Relaxed structures: Li2SrSe2

Films of Li2SrSe2 with (11-20) faces were cut to different thicknesses. Each has the bulk's composition, and bare surfaces. Indices refer to the conventional cell of the ordered crystal (P-3m1). The in-plane lattice was held at the bulk's, and all atoms relaxed.

Li2SrSe2 (P-3m1), relaxed in HSE06 (VASP):
{"group": "P-3m1", "cell": {"a": 4.322, "c": 7.131}, "sites": [["Li", "2d", "1/3", "2/3", 0.3797], ["Se", "2d", "1/3", "2/3", 0.7402], ["Sr", "1a", 0, 0, 0]]}

Li2SrSe2 (P-3m1), relaxed in SG4 (VASP):
{"group": "P-3m1", "cell": {"a": 4.286, "c": 7.083}, "sites": [["Li", "2d", "1/3", "2/3", 0.3782], ["Se", "2d", "1/3", "2/3", 0.7409], ["Sr", "1a", 0, 0, 0]]}

The (11-20) surface of Li2SrSe2 (P-3m1), 6.4 Å film, relaxed in HSE06 (VASP):
15
Lattice="7.134 0 0 0 7.483 0 0 0 17.2851" pbc="T T F"
Se 1.872 1.325 6.508
Se 5.262 6.159 6.508
Sr 0 3.742 6.562
Li 4.333 1.028 6.727
Li 2.801 6.455 6.727
Sr 0 0 8.643
Li 2.654 2.481 8.643
Se 5.299 2.5 8.643
Se 1.835 4.983 8.643
Li 4.48 5.002 8.643
Li 4.333 1.028 10.558
Li 2.801 6.455 10.558
Sr 0 3.742 10.723
Se 1.872 1.325 10.777
Se 5.262 6.159 10.777

The (11-20) surface of Li2SrSe2 (P-3m1), 6.4 Å film, relaxed in PBEsol (Quantum ESPRESSO):
15
Lattice="7.0759 0 0 0 7.422 0 0 0 17.2851" pbc="T T F"
Se 1.838 1.312 6.519
Se 5.238 6.11 6.519
Sr 0 3.711 6.579
Li 4.308 1.032 6.736
Li 2.768 6.39 6.736
Sr 0 0 8.643
Li 2.63 2.45 8.643
Se 5.265 2.49 8.643
Se 1.81 4.932 8.643
Li 4.446 4.972 8.643
Li 4.308 1.032 10.549
Li 2.768 6.39 10.549
Sr 0 3.711 10.706
Se 1.838 1.312 10.766
Se 5.238 6.11 10.766

The (11-20) surface of Li2SrSe2 (P-3m1), 6.4 Å film, relaxed in r2SCAN (VASP):
15
Lattice="7.1364 0 0 0 7.4952 0 0 0 17.2851" pbc="T T F"
Se 1.872 1.327 6.513
Sr 0 3.748 6.548
Se 5.264 6.168 6.513
Li 4.344 1.035 6.741
Li 2.793 6.461 6.741
Sr 0 0 8.643
Li 2.66 2.499 8.643
Se 5.308 2.508 8.643
Se 1.828 4.987 8.643
Li 4.477 4.996 8.643
Li 4.344 1.035 10.544
Li 2.793 6.461 10.544
Sr 0 3.748 10.737
Se 1.872 1.327 10.772
Se 5.264 6.168 10.772

The (11-20) surface of Li2SrSe2 (P-3m1), 6.4 Å film, relaxed in SG4 (VASP):
15
Lattice="7.082 0 0 0 7.4243 0 0 0 17.2851" pbc="T T F"
Se 1.84 1.31 6.51
Se 5.242 6.114 6.51
Sr 0 3.712 6.578
Li 4.306 1.036 6.75
Li 2.776 6.388 6.75
Sr 0 0 8.643
Li 2.624 2.454 8.643
Se 5.266 2.493 8.643
Se 1.816 4.931 8.643
Li 4.458 4.97 8.643
Li 4.306 1.036 10.535
Li 2.776 6.388 10.535
Sr 0 3.712 10.707
Se 1.84 1.31 10.775
Se 5.242 6.114 10.775

The (11-20) surface of Li2SrSe2 (P-3m1), 8.6 Å film, relaxed in HSE06 (VASP):
20
Lattice="7.134 0 0 0 7.483 0 0 0 19.4277" pbc="T T F"
Se 1.874 1.318 6.524
Se 5.26 6.165 6.524
Sr 0 3.742 6.581
Li 4.334 1.041 6.744
Li 2.8 6.442 6.744
Sr 0 0 8.54
Li 2.692 2.496 8.618
Se 5.291 2.499 8.597
Se 1.843 4.984 8.597
Li 4.442 4.987 8.618
Se 1.843 1.243 10.83
Li 4.442 1.245 10.81
Li 2.692 6.238 10.81
Se 5.291 6.24 10.83
Sr 0 3.742 10.888
Li 2.8 2.7 12.684
Li 4.334 4.783 12.684
Sr 0 0 12.847
Se 5.26 2.424 12.904
Se 1.874 5.059 12.904

The (11-20) surface of Li2SrSe2 (P-3m1), 8.6 Å film, relaxed in PBEsol (Quantum ESPRESSO):
20
Lattice="7.0759 0 0 0 7.422 0 0 0 19.4277" pbc="T T F"
Se 1.842 1.309 6.545
Se 5.234 6.113 6.545
Sr 0 3.711 6.612
Li 4.307 1.046 6.744
Li 2.769 6.376 6.744
Sr 0 0 8.553
Li 2.662 2.482 8.633
Se 5.258 2.479 8.613
Se 1.818 4.943 8.613
Li 4.414 4.94 8.633
Se 1.818 1.232 10.815
Li 4.414 1.229 10.795
Li 2.662 6.193 10.795
Se 5.258 6.19 10.815
Sr 0 3.711 10.875
Li 2.769 2.665 12.684
Li 4.307 4.757 12.684
Sr 0 0 12.815
Se 5.234 2.402 12.883
Se 1.842 5.02 12.883

The (11-20) surface of Li2SrSe2 (P-3m1), 8.6 Å film, relaxed in r2SCAN (VASP):
20
Lattice="7.1364 0 0 0 7.4952 0 0 0 19.4277" pbc="T T F"
Se 1.876 1.322 6.523
Se 5.261 6.173 6.523
Sr 0 3.748 6.571
Li 4.346 1.049 6.712
Li 2.79 6.447 6.712
Sr 0 0 8.542
Li 2.694 2.512 8.628
Se 5.295 2.499 8.597
Se 1.842 4.996 8.597
Li 4.443 4.983 8.628
Se 1.842 1.248 10.831
Li 4.443 1.236 10.799
Se 5.295 6.247 10.831
Li 2.694 6.259 10.799
Sr 0 3.748 10.885
Li 2.79 2.699 12.715
Li 4.346 4.796 12.715
Sr 0 0 12.857
Se 5.261 2.425 12.905
Se 1.876 5.07 12.905

The (11-20) surface of Li2SrSe2 (P-3m1), 8.6 Å film, relaxed in SG4 (VASP):
20
Lattice="7.082 0 0 0 7.4243 0 0 0 19.4277" pbc="T T F"
Se 1.845 1.308 6.535
Se 5.237 6.116 6.535
Sr 0 3.712 6.61
Li 4.307 1.045 6.755
Li 2.775 6.38 6.755
Sr 0 0 8.554
Li 2.659 2.481 8.632
Se 5.259 2.482 8.616
Se 1.823 4.943 8.616
Li 4.423 4.944 8.632
Se 1.823 1.231 10.812
Li 4.423 1.232 10.796
Li 2.659 6.193 10.796
Se 5.259 6.194 10.812
Sr 0 3.712 10.874
Li 2.775 2.668 12.672
Li 4.307 4.757 12.672
Sr 0 0 12.817
Se 5.237 2.404 12.893
Se 1.845 5.02 12.893

The (11-20) surface of Li2SrSe2 (P-3m1), 10.7 Å film, relaxed in HSE06 (VASP):
25
Lattice="7.134 0 0 0 7.483 0 0 0 21.5703" pbc="T T F"
Se 1.874 1.322 6.507
Se 5.26 6.161 6.507
Sr 0 3.742 6.565
Li 4.339 1.03 6.722
Li 2.795 6.453 6.722
Sr 0 0 8.558
Li 2.688 2.484 8.615
Se 5.289 2.497 8.601
Se 1.845 4.986 8.601
Li 4.446 4.999 8.615
Li 4.409 1.218 10.785
Se 1.856 1.253 10.785
Sr 0 3.742 10.785
Se 5.278 6.23 10.785
Li 2.725 6.265 10.785
Sr 0 0 13.012
Li 2.688 2.484 12.955
Se 5.289 2.497 12.969
Se 1.845 4.986 12.969
Li 4.446 4.999 12.955
Li 4.339 1.03 14.848
Li 2.795 6.453 14.848
Sr 0 3.742 15.006
Se 1.874 1.322 15.063
Se 5.26 6.161 15.063

The (11-20) surface of Li2SrSe2 (P-3m1), 10.7 Å film, relaxed in PBEsol (Quantum ESPRESSO):
25
Lattice="7.0759 0 0 0 7.422 0 0 0 21.5703" pbc="T T F"
Se 1.839 1.31 6.531
Se 5.237 6.112 6.531
Sr 0 3.711 6.6
Li 4.306 1.041 6.741
Li 2.77 6.381 6.741
Sr 0 0 8.576
Li 2.655 2.459 8.636
Se 5.256 2.482 8.622
Se 1.82 4.94 8.622
Li 4.421 4.963 8.636
Se 1.827 1.24 10.785
Li 4.391 1.206 10.785
Sr 0 3.711 10.785
Li 2.685 6.216 10.785
Se 5.249 6.182 10.785
Li 2.655 2.459 12.935
Se 5.256 2.482 12.948
Se 1.82 4.94 12.948
Li 4.421 4.963 12.935
Sr 0 0 12.994
Li 4.306 1.041 14.83
Li 2.77 6.381 14.83
Se 1.839 1.31 15.039
Sr 0 3.711 14.97
Se 5.237 6.112 15.039

The (11-20) surface of Li2SrSe2 (P-3m1), 10.7 Å film, relaxed in r2SCAN (VASP):
25
Lattice="7.1364 0 0 0 7.4952 0 0 0 21.5703" pbc="T T F"
Se 1.871 1.32 6.497
Sr 0 3.748 6.542
Se 5.265 6.175 6.497
Li 4.341 1.052 6.709
Li 2.795 6.444 6.709
Sr 0 0 8.553
Li 2.688 2.495 8.612
Se 5.295 2.505 8.596
Se 1.841 4.99 8.596
Li 4.448 5.001 8.612
Li 4.428 1.225 10.785
Se 1.857 1.254 10.785
Sr 0 3.748 10.785
Se 5.279 6.241 10.785
Li 2.708 6.27 10.785
Sr 0 0 13.018
Li 2.688 2.495 12.958
Se 5.295 2.505 12.975
Se 1.841 4.99 12.975
Li 4.448 5.001 12.958
Li 4.341 1.052 14.861
Li 2.795 6.444 14.861
Sr 0 3.748 15.029
Se 1.871 1.32 15.074
Se 5.265 6.175 15.074

The (11-20) surface of Li2SrSe2 (P-3m1), 10.7 Å film, relaxed in SG4 (VASP):
25
Lattice="7.082 0 0 0 7.4243 0 0 0 21.5703" pbc="T T F"
Se 1.842 1.309 6.518
Se 5.24 6.115 6.518
Sr 0 3.712 6.599
Li 4.313 1.039 6.74
Li 2.769 6.385 6.74
Sr 0 0 8.574
Li 2.651 2.456 8.631
Se 5.256 2.483 8.622
Se 1.826 4.941 8.622
Li 4.431 4.968 8.631
Se 1.831 1.24 10.785
Li 4.399 1.205 10.785
Sr 0 3.712 10.785
Li 2.683 6.219 10.785
Se 5.251 6.184 10.785
Li 2.651 2.456 12.939
Se 5.256 2.483 12.949
Se 1.826 4.941 12.949
Li 4.431 4.968 12.939
Sr 0 0 12.996
Li 4.313 1.039 14.831
Li 2.769 6.385 14.831
Sr 0 3.712 14.972
Se 1.842 1.309 15.052
Se 5.24 6.115 15.052

The (11-20) surface of Li2SrSe2 (P-3m1), 12.9 Å film, relaxed in HSE06 (VASP):
30
Lattice="7.134 0 0 0 7.483 0 0 0 23.7128" pbc="T T F"
Se 1.872 1.321 6.505
Se 5.262 6.163 6.505
Sr 0 3.742 6.562
Li 4.334 1.036 6.715
Li 2.8 6.447 6.715
Sr 0 0 8.543
Li 2.691 2.487 8.612
Se 5.291 2.498 8.59
Se 1.843 4.985 8.59
Li 4.443 4.996 8.612
Se 1.856 1.249 10.792
Li 4.415 1.236 10.796
Sr 0 3.742 10.799
Li 2.719 6.247 10.796
Se 5.278 6.234 10.792
Sr 0 0 12.913
Li 2.719 2.505 12.917
Se 5.278 2.493 12.921
Se 1.856 4.99 12.921
Li 4.415 4.978 12.917
Se 1.843 1.244 15.123
Li 4.443 1.254 15.101
Li 2.691 6.229 15.101
Se 5.291 6.239 15.123
Sr 0 3.742 15.17
Li 2.8 2.706 16.998
Li 4.334 4.777 16.998
Sr 0 0 17.151
Se 5.262 2.421 17.208
Se 1.872 5.062 17.208

The (11-20) surface of Li2SrSe2 (P-3m1), 12.9 Å film, relaxed in PBEsol (Quantum ESPRESSO):
30
Lattice="7.0759 0 0 0 7.422 0 0 0 23.7128" pbc="T T F"
Se 1.84 1.309 6.538
Se 5.236 6.113 6.538
Sr 0 3.711 6.603
Li 4.306 1.043 6.742
Li 2.77 6.379 6.742
Sr 0 0 8.57
Li 2.658 2.467 8.637
Se 5.258 2.481 8.617
Se 1.818 4.941 8.617
Li 4.417 4.955 8.637
Se 1.83 1.239 10.798
Li 4.395 1.226 10.791
Sr 0 3.711 10.811
Li 2.681 6.196 10.791
Se 5.246 6.183 10.798
Sr 0 0 12.902
Li 2.681 2.485 12.921
Se 5.246 2.472 12.915
Se 1.83 4.95 12.915
Li 4.395 4.937 12.921
Se 1.818 1.23 15.096
Li 4.417 1.244 15.076
Sr 0 3.711 15.143
Li 2.658 6.178 15.076
Se 5.258 6.192 15.096
Li 2.77 2.668 16.971
Li 4.306 4.754 16.971
Sr 0 0 17.11
Se 5.236 2.402 17.175
Se 1.84 5.02 17.175

The (11-20) surface of Li2SrSe2 (P-3m1), 12.9 Å film, relaxed in r2SCAN (VASP):
30
Lattice="7.1364 0 0 0 7.4952 0 0 0 23.7128" pbc="T T F"
Se 1.87 1.318 6.487
Sr 0 3.748 6.537
Se 5.266 6.177 6.487
Li 4.34 1.05 6.696
Li 2.796 6.446 6.696
Sr 0 0 8.533
Li 2.69 2.489 8.597
Se 5.295 2.505 8.58
Se 1.841 4.99 8.58
Li 4.447 5.007 8.597
Se 1.856 1.249 10.785
Li 4.429 1.241 10.791
Sr 0 3.748 10.796
Se 5.281 6.246 10.785
Li 2.707 6.254 10.791
Sr 0 0 12.917
Li 2.707 2.507 12.922
Se 5.281 2.498 12.928
Se 1.856 4.997 12.928
Li 4.429 4.988 12.922
Se 1.841 1.243 15.133
Li 4.447 1.259 15.116
Li 2.69 6.236 15.116
Se 5.295 6.252 15.133
Sr 0 3.748 15.18
Li 2.796 2.698 17.017
Li 4.34 4.797 17.017
Sr 0 0 17.176
Se 5.266 2.429 17.226
Se 1.87 5.066 17.226

The (11-20) surface of Li2SrSe2 (P-3m1), 12.9 Å film, relaxed in SG4 (VASP):
30
Lattice="7.082 0 0 0 7.4243 0 0 0 23.7128" pbc="T T F"
Se 1.843 1.309 6.525
Se 5.239 6.115 6.525
Sr 0 3.712 6.6
Li 4.312 1.039 6.747
Li 2.77 6.385 6.747
Sr 0 0 8.568
Li 2.656 2.464 8.632
Se 5.259 2.483 8.616
Se 1.823 4.941 8.616
Li 4.426 4.96 8.632
Se 1.835 1.238 10.795
Li 4.402 1.229 10.79
Sr 0 3.712 10.81
Li 2.68 6.195 10.79
Se 5.247 6.186 10.795
Sr 0 0 12.903
Li 2.68 2.483 12.923
Se 5.247 2.474 12.918
Li 4.402 4.941 12.923
Se 1.835 4.951 12.918
Se 1.823 1.229 15.097
Li 4.426 1.248 15.081
Sr 0 3.712 15.145
Li 2.656 6.176 15.081
Se 5.259 6.196 15.097
Li 2.77 2.673 16.966
Li 4.312 4.751 16.966
Sr 0 0 17.113
Se 5.239 2.403 17.188
Se 1.843 5.021 17.188
